Relaxed surfaces of Mg2VO3 (P-3m1)

Miller indices refer to the conventional cell with roughly a = 3.0 Å, c = 7.4 Å. A slab's termination, or an adsorbate's site, needn't be the most stable one. Unless it was free, the lattice is the bulk crystal's, which may come from another functional.

A (10-12) slab with H added as an adsorbate (HMg16O24V8, net moment 1 μB), relaxed in r2SCAN+U with the first 12 atoms held:
49
Lattice="5.9479 0 0 2.974 9.0637 0 0 0 21.0047" pbc="T T F"
O 2.986 5.999 6.016
O 5.96 6 6.017
O 2.989 0.121 6.091
O 5.963 0.121 6.092
Mg 1.488 1.573 6.123
Mg 4.461 1.572 6.123
O 2.969 3.055 6.074
O 5.943 3.056 6.074
Mg 4.459 4.535 6.1
Mg 7.433 4.537 6.1
V 4.495 7.592 6.062
V 7.469 7.591 6.065
Mg 2.965 0.074 8.192
Mg 5.938 0.076 8.192
O 1.488 1.579 8.21
O 4.461 1.584 8.219
Mg 2.971 3.055 8.2
Mg 5.939 3.052 8.179
O 4.428 4.52 8.158
O 7.405 4.524 8.232
V 2.912 6.103 8.155
V 5.891 6.097 8.186
O 4.426 7.665 8.188
O 7.399 7.672 8.183
O 2.97 0.074 10.278
O 5.941 0.067 10.28
Mg 1.503 1.531 10.311
Mg 4.452 1.544 10.312
O 2.975 3.065 10.32
O 6.006 3.065 10.27
V 4.499 4.628 10.321
O 2.928 6.104 10.266
O 5.98 6.166 10.334
V 7.452 4.614 10.387
Mg 4.43 7.62 10.351
Mg 7.439 7.637 10.356
V 5.944 3.146 12.325
Mg 2.97 0.087 12.397
Mg 5.949 0.066 12.411
O 1.475 1.56 12.377
O 4.49 1.595 12.387
O 4.497 4.679 12.412
O 7.396 4.691 12.359
O 4.467 7.681 12.399
O 7.413 7.697 12.41
V 2.969 3.153 12.471
Mg 5.934 6.214 12.479
Mg 2.991 6.206 12.907
H 2.924 5.966 14.667

A (10-12) slab with H added as an adsorbate (HMg16O24V8, net moment 1 μB), relaxed in r2SCAN+U with the first 12 atoms held:
49
Lattice="5.9479 0 0 2.974 9.0637 0 0 0 21.0047" pbc="T T F"
O 2.986 5.999 6.016
O 5.96 6 6.017
O 2.989 0.121 6.091
O 5.963 0.121 6.092
Mg 1.488 1.573 6.123
Mg 4.461 1.572 6.123
O 2.969 3.055 6.074
O 5.943 3.056 6.074
Mg 4.459 4.535 6.1
Mg 7.433 4.537 6.1
V 4.495 7.592 6.062
V 7.469 7.591 6.065
Mg 2.963 0.074 8.195
Mg 5.938 0.075 8.188
O 1.484 1.583 8.218
O 4.46 1.579 8.209
Mg 2.963 3.048 8.177
Mg 5.943 3.055 8.203
O 4.429 4.526 8.228
O 7.402 4.521 8.163
V 2.915 6.098 8.173
V 5.891 6.102 8.166
O 4.427 7.667 8.179
O 7.399 7.664 8.187
O 2.965 0.065 10.269
O 5.942 0.07 10.281
Mg 1.476 1.54 10.313
Mg 4.47 1.528 10.313
O 3.023 3.06 10.279
O 5.94 3.067 10.309
V 1.539 4.627 10.327
O 5.904 6.11 10.314
O 3.003 6.155 10.279
Mg 7.442 7.619 10.349
V 4.436 4.61 10.378
Mg 4.434 7.634 10.353
V 2.956 3.17 12.35
Mg 2.973 0.08 12.396
Mg 5.944 0.057 12.407
O 1.51 1.586 12.383
O 4.437 1.552 12.374
V 5.928 3.113 12.447
O 4.459 4.688 12.354
O 7.398 4.678 12.41
O 4.478 7.694 12.396
O 7.41 7.674 12.391
Mg 5.944 6.199 12.478
Mg 2.947 6.207 12.892
H 3.065 6.042 14.663

A (10-12) slab with H added as an adsorbate (HMg16O24V8, net moment 1 μB), relaxed in r2SCAN+U with the first 12 atoms held:
49
Lattice="5.9479 0 0 2.974 9.0637 0 0 0 21.0047" pbc="T T F"
O 2.986 5.999 6.016
O 5.96 6 6.017
O 2.989 0.121 6.091
O 5.963 0.121 6.092
Mg 1.488 1.573 6.123
Mg 4.461 1.572 6.123
O 2.969 3.055 6.074
O 5.943 3.056 6.074
Mg 4.459 4.535 6.1
Mg 7.433 4.537 6.1
V 4.495 7.592 6.062
V 7.469 7.591 6.065
Mg 2.965 0.073 8.179
Mg 5.937 0.075 8.191
O 1.483 1.579 8.205
O 4.462 1.582 8.214
Mg 2.969 3.048 8.202
Mg 5.938 3.042 8.175
O 4.428 4.516 8.172
O 7.402 4.521 8.229
V 2.916 6.098 8.173
V 5.89 6.096 8.184
O 4.423 7.66 8.184
O 7.402 7.662 8.179
O 2.971 0.063 10.239
O 5.937 0.058 10.275
Mg 1.519 1.499 10.316
Mg 4.427 1.505 10.318
O 2.976 3.061 10.315
O 5.987 3.057 10.274
V 4.498 4.614 10.32
O 2.944 6.114 10.323
O 5.97 6.158 10.334
Mg 4.469 7.675 10.344
V 7.432 4.585 10.373
Mg 7.407 7.674 10.351
O 1.427 1.595 12.332
V 5.95 3.141 12.279
Mg 5.951 0.078 12.439
O 4.555 1.657 12.354
O 4.462 4.686 12.448
O 7.392 4.682 12.441
Mg 2.977 6.188 12.429
Mg 5.927 6.222 12.446
O 4.434 7.63 12.394
O 7.45 7.631 12.406
V 2.956 3.081 12.467
Mg 2.964 0.073 12.836
H 3.005 0.297 14.6

A (10-12) slab with H added as an adsorbate (HMg16O24V8, net moment 1 μB), relaxed in r2SCAN+U with the first 12 atoms held:
49
Lattice="5.9479 0 0 2.974 9.0637 0 0 0 21.0047" pbc="T T F"
O 2.986 5.999 6.016
O 5.96 6 6.017
O 2.989 0.121 6.091
O 5.963 0.121 6.092
Mg 1.488 1.573 6.123
Mg 4.461 1.572 6.123
O 2.969 3.055 6.074
O 5.943 3.056 6.074
Mg 4.459 4.535 6.1
Mg 7.433 4.537 6.1
V 4.495 7.592 6.062
V 7.469 7.591 6.065
Mg 2.966 0.084 8.19
Mg 5.939 0.085 8.187
O 1.491 1.577 8.216
O 4.454 1.577 8.216
Mg 2.967 3.058 8.185
Mg 5.942 3.057 8.195
O 4.426 4.522 8.166
O 7.405 4.522 8.166
V 2.915 6.097 8.178
V 5.89 6.097 8.179
O 4.428 7.676 8.191
O 7.404 7.675 8.192
O 2.965 0.064 10.292
O 5.94 0.076 10.316
Mg 1.47 1.572 10.312
Mg 4.476 1.573 10.314
O 5.961 3.041 10.277
V 1.523 4.603 10.322
V 4.511 4.607 10.315
O 2.994 6.19 10.333
O 5.967 6.18 10.35
Mg 4.456 7.654 10.321
Mg 7.43 7.653 10.321
O 2.994 3.045 10.354
Mg 2.966 0.052 12.39
Mg 5.941 0.098 12.424
O 1.539 1.584 12.38
O 4.371 1.581 12.379
V 2.944 3.103 12.426
O 1.532 4.641 12.443
O 4.363 4.632 12.421
Mg 5.942 6.134 12.437
Mg 2.966 6.179 12.412
O 4.458 7.647 12.441
O 7.431 7.648 12.44
V 5.914 3.105 12.655
H 5.903 3.085 14.407

A (10-12) slab with H added as an adsorbate (HMg16O24V8, net moment 1 μB), relaxed in r2SCAN+U with the first 12 atoms held:
49
Lattice="5.9479 0 0 2.974 9.0637 0 0 0 21.0047" pbc="T T F"
O 2.986 5.999 6.016
O 5.96 6 6.017
O 2.989 0.121 6.091
O 5.963 0.121 6.092
Mg 1.488 1.573 6.123
Mg 4.461 1.572 6.123
O 2.969 3.055 6.074
O 5.943 3.056 6.074
Mg 4.459 4.535 6.1
Mg 7.433 4.537 6.1
V 4.495 7.592 6.062
V 7.469 7.591 6.065
Mg 2.967 0.085 8.185
Mg 5.94 0.083 8.185
O 1.487 1.576 8.213
O 4.458 1.577 8.213
Mg 2.967 3.058 8.197
Mg 5.94 3.054 8.189
O 4.426 4.521 8.163
O 7.403 4.523 8.192
V 2.915 6.097 8.173
V 5.889 6.096 8.18
O 4.429 7.673 8.188
O 7.402 7.673 8.187
O 2.975 0.071 10.291
O 5.942 0.063 10.286
Mg 1.488 1.559 10.313
Mg 4.467 1.569 10.308
O 2.983 3.047 10.318
O 5.96 3.032 10.298
V 4.504 4.614 10.316
O 2.967 6.165 10.334
O 5.965 6.188 10.338
Mg 4.452 7.651 10.314
Mg 7.429 7.653 10.316
V 7.431 4.581 10.355
Mg 2.977 0.087 12.381
Mg 5.96 0.093 12.401
O 1.488 1.541 12.37
O 4.505 1.595 12.374
O 4.443 4.704 12.432
Mg 2.966 6.175 12.41
Mg 5.922 6.18 12.432
O 4.456 7.659 12.426
O 7.432 7.662 12.435
V 2.953 3.118 12.464
V 5.949 3.137 12.531
O 7.374 4.673 12.476
H 5.901 3.065 14.233

A (10-12) slab with OH added as an adsorbate (HMg16O25V8, net moment 1 μB), relaxed in r2SCAN+U with the first 12 atoms held:
50
Lattice="5.9479 0 0 2.974 9.0637 0 0 0 21.0047" pbc="T T F"
O 2.986 5.999 6.016
O 5.96 6 6.017
O 2.989 0.121 6.091
O 5.963 0.121 6.092
Mg 1.488 1.573 6.123
Mg 4.461 1.572 6.123
O 2.969 3.055 6.074
O 5.943 3.056 6.074
Mg 4.459 4.535 6.1
Mg 7.433 4.537 6.1
V 4.495 7.592 6.062
V 7.469 7.591 6.065
Mg 2.965 0.086 8.187
Mg 5.939 0.084 8.186
O 1.483 1.58 8.219
O 4.462 1.58 8.22
Mg 2.968 3.057 8.196
Mg 5.942 3.058 8.197
O 4.428 4.519 8.161
O 7.4 4.518 8.177
V 2.913 6.096 8.174
V 5.889 6.096 8.177
O 4.429 7.675 8.186
O 7.401 7.675 8.187
O 2.962 0.07 10.295
O 5.94 0.064 10.288
Mg 1.479 1.565 10.311
Mg 4.464 1.565 10.324
O 2.996 3.039 10.312
V 1.528 4.604 10.34
V 4.516 4.614 10.301
O 2.998 6.184 10.332
O 5.975 6.191 10.331
Mg 4.457 7.653 10.312
Mg 7.433 7.654 10.311
O 5.965 3.041 10.368
Mg 2.966 0.071 12.384
Mg 5.928 0.073 12.403
O 4.441 1.532 12.388
O 1.428 1.567 12.368
V 2.951 3.103 12.446
O 4.508 4.64 12.418
Mg 2.978 6.162 12.401
Mg 5.961 6.164 12.408
O 4.461 7.643 12.435
O 7.435 7.646 12.428
O 7.425 4.687 12.485
V 5.919 3.092 12.604
O 5.867 2.996 14.455
H 6.46 3.597 14.919

A (10-12) slab with OH added as an adsorbate (HMg16O25V8, net moment 1 μB), relaxed in r2SCAN+U with the first 12 atoms held:
50
Lattice="5.9479 0 0 2.974 9.0637 0 0 0 21.0047" pbc="T T F"
O 2.986 5.999 6.016
O 5.96 6 6.017
O 2.989 0.121 6.091
O 5.963 0.121 6.092
Mg 1.488 1.573 6.123
Mg 4.461 1.572 6.123
O 2.969 3.055 6.074
O 5.943 3.056 6.074
Mg 4.459 4.535 6.1
Mg 7.433 4.537 6.1
V 4.495 7.592 6.062
V 7.469 7.591 6.065
Mg 2.966 0.083 8.184
Mg 5.94 0.085 8.186
O 1.487 1.579 8.216
O 4.458 1.579 8.217
Mg 2.968 3.056 8.196
Mg 5.942 3.058 8.197
O 4.428 4.52 8.181
O 7.402 4.52 8.168
V 2.917 6.095 8.178
V 5.89 6.096 8.174
O 4.429 7.674 8.185
O 7.403 7.673 8.186
O 2.969 0.062 10.283
O 5.944 0.068 10.288
Mg 1.493 1.566 10.307
Mg 4.46 1.559 10.317
O 2.987 3.037 10.343
O 5.961 3.043 10.314
V 1.53 4.613 10.323
V 4.479 4.592 10.341
O 2.993 6.188 10.332
O 5.953 6.175 10.331
Mg 4.457 7.654 10.311
Mg 7.427 7.652 10.311
Mg 2.981 0.081 12.396
Mg 5.949 0.081 12.382
O 4.454 1.532 12.378
O 1.518 1.581 12.353
O 4.408 4.675 12.448
Mg 2.959 6.175 12.408
Mg 5.939 6.168 12.403
O 4.458 7.658 12.43
O 7.431 7.65 12.424
V 5.911 3.109 12.452
O 7.426 4.689 12.464
V 2.972 3.11 12.567
O 3.001 3.025 14.421
H 2.5 3.716 14.868

A (10-12) slab with OH added as an adsorbate (HMg16O25V8, net moment 1 μB), relaxed in r2SCAN+U with the first 12 atoms held:
50
Lattice="5.9479 0 0 2.974 9.0637 0 0 0 21.0047" pbc="T T F"
O 2.986 5.999 6.016
O 5.96 6 6.017
O 2.989 0.121 6.091
O 5.963 0.121 6.092
Mg 1.488 1.573 6.123
Mg 4.461 1.572 6.123
O 2.969 3.055 6.074
O 5.943 3.056 6.074
Mg 4.459 4.535 6.1
Mg 7.433 4.537 6.1
V 4.495 7.592 6.062
V 7.469 7.591 6.065
Mg 2.972 0.074 8.196
Mg 5.932 0.076 8.197
O 1.476 1.58 8.214
O 4.454 1.581 8.202
Mg 2.951 3.041 8.191
Mg 5.949 3.049 8.19
O 4.432 4.517 8.176
O 7.411 4.532 8.177
V 2.945 6.081 8.191
V 5.898 6.102 8.176
O 7.424 7.638 8.181
O 4.429 7.664 8.179
O 2.971 0.08 10.266
O 5.92 0.086 10.268
Mg 1.471 1.559 10.318
Mg 4.441 1.558 10.315
O 2.979 3.07 10.275
O 5.895 3.118 10.291
V 4.436 4.682 10.269
O 3.013 6.165 10.293
O 5.938 6.165 10.299
Mg 4.46 7.66 10.341
V 7.462 4.65 10.375
Mg 7.419 7.616 10.403
O 4.416 4.606 12.174
O 4.444 7.746 12.322
Mg 2.955 0.076 12.395
Mg 5.929 0.075 12.387
O 4.423 1.542 12.377
O 1.452 1.56 12.393
V 2.91 3.131 12.403
V 5.917 3.108 12.436
O 7.4 4.714 12.538
O 7.424 7.664 12.488
Mg 3.045 6.216 12.807
Mg 5.833 6.2 12.766
O 4.443 6.131 14.326
H 4.441 5.504 15.052

A (10-12) slab with OH added as an adsorbate (HMg16O25V8, net moment 1 μB), relaxed in r2SCAN+U with the first 12 atoms held:
50
Lattice="5.9479 0 0 2.974 9.0637 0 0 0 21.0047" pbc="T T F"
O 2.986 5.999 6.016
O 5.96 6 6.017
O 2.989 0.121 6.091
O 5.963 0.121 6.092
Mg 1.488 1.573 6.123
Mg 4.461 1.572 6.123
O 2.969 3.055 6.074
O 5.943 3.056 6.074
Mg 4.459 4.535 6.1
Mg 7.433 4.537 6.1
V 4.495 7.592 6.062
V 7.469 7.591 6.065
Mg 2.963 0.084 8.19
Mg 5.941 0.083 8.179
O 1.484 1.588 8.215
O 4.46 1.585 8.207
Mg 2.963 3.038 8.187
Mg 5.943 3.05 8.212
O 7.405 4.514 8.181
V 2.919 6.091 8.174
V 5.888 6.091 8.167
O 4.428 7.661 8.172
O 7.397 7.657 8.177
O 4.425 4.516 8.25
O 2.962 0.084 10.248
O 5.944 0.067 10.233
Mg 1.449 1.507 10.34
Mg 4.494 1.499 10.339
O 3.027 3.049 10.306
O 5.941 3.061 10.346
V 1.544 4.615 10.348
O 3.004 6.142 10.283
O 5.899 6.069 10.294
Mg 7.459 7.649 10.299
Mg 4.42 7.653 10.32
V 4.429 4.596 10.404
Mg 2.975 0.053 12.35
V 2.959 3.148 12.348
O 7.364 7.644 12.266
O 4.526 7.654 12.309
O 4.436 1.547 12.418
O 1.524 1.592 12.436
O 4.429 4.703 12.445
Mg 5.954 6.203 12.375
V 5.929 3.098 12.473
O 7.433 4.693 12.497
Mg 2.94 6.34 12.794
Mg 8.896 9.007 12.756
O 2.84 7.697 14.379
H 3.479 7.71 15.095

A (10-12) slab with OH added as an adsorbate (HMg16O25V8, net moment 1 μB), relaxed in r2SCAN+U with the first 12 atoms held:
50
Lattice="5.9479 0 0 2.974 9.0637 0 0 0 21.0047" pbc="T T F"
O 2.986 5.999 6.016
O 5.96 6 6.017
O 2.989 0.121 6.091
O 5.963 0.121 6.092
Mg 1.488 1.573 6.123
Mg 4.461 1.572 6.123
O 2.969 3.055 6.074
O 5.943 3.056 6.074
Mg 4.459 4.535 6.1
Mg 7.433 4.537 6.1
V 4.495 7.592 6.062
V 7.469 7.591 6.065
Mg 2.966 0.084 8.185
Mg 5.94 0.083 8.185
O 1.485 1.579 8.217
O 4.461 1.58 8.216
Mg 2.967 3.058 8.197
Mg 5.941 3.057 8.196
O 4.428 4.519 8.17
O 7.401 4.521 8.182
V 2.915 6.096 8.174
V 5.889 6.096 8.178
O 4.429 7.673 8.185
O 7.402 7.674 8.185
O 2.971 0.069 10.289
O 5.942 0.062 10.284
Mg 1.485 1.558 10.316
Mg 4.466 1.566 10.309
O 2.988 3.045 10.315
O 5.962 3.035 10.344
V 4.504 4.614 10.324
V 7.447 4.593 10.34
O 2.978 6.173 10.331
O 5.964 6.19 10.333
Mg 4.452 7.653 10.311
Mg 7.43 7.654 10.313
Mg 2.972 0.081 12.38
Mg 5.951 0.086 12.401
O 1.479 1.535 12.378
O 4.486 1.58 12.357
V 2.934 3.109 12.45
O 7.377 4.673 12.447
Mg 2.964 6.169 12.405
Mg 5.927 6.177 12.415
O 4.453 7.652 12.426
O 7.429 7.657 12.434
O 4.449 4.691 12.467
V 5.945 3.117 12.564
O 5.996 2.999 14.415
H 5.409 3.595 14.892
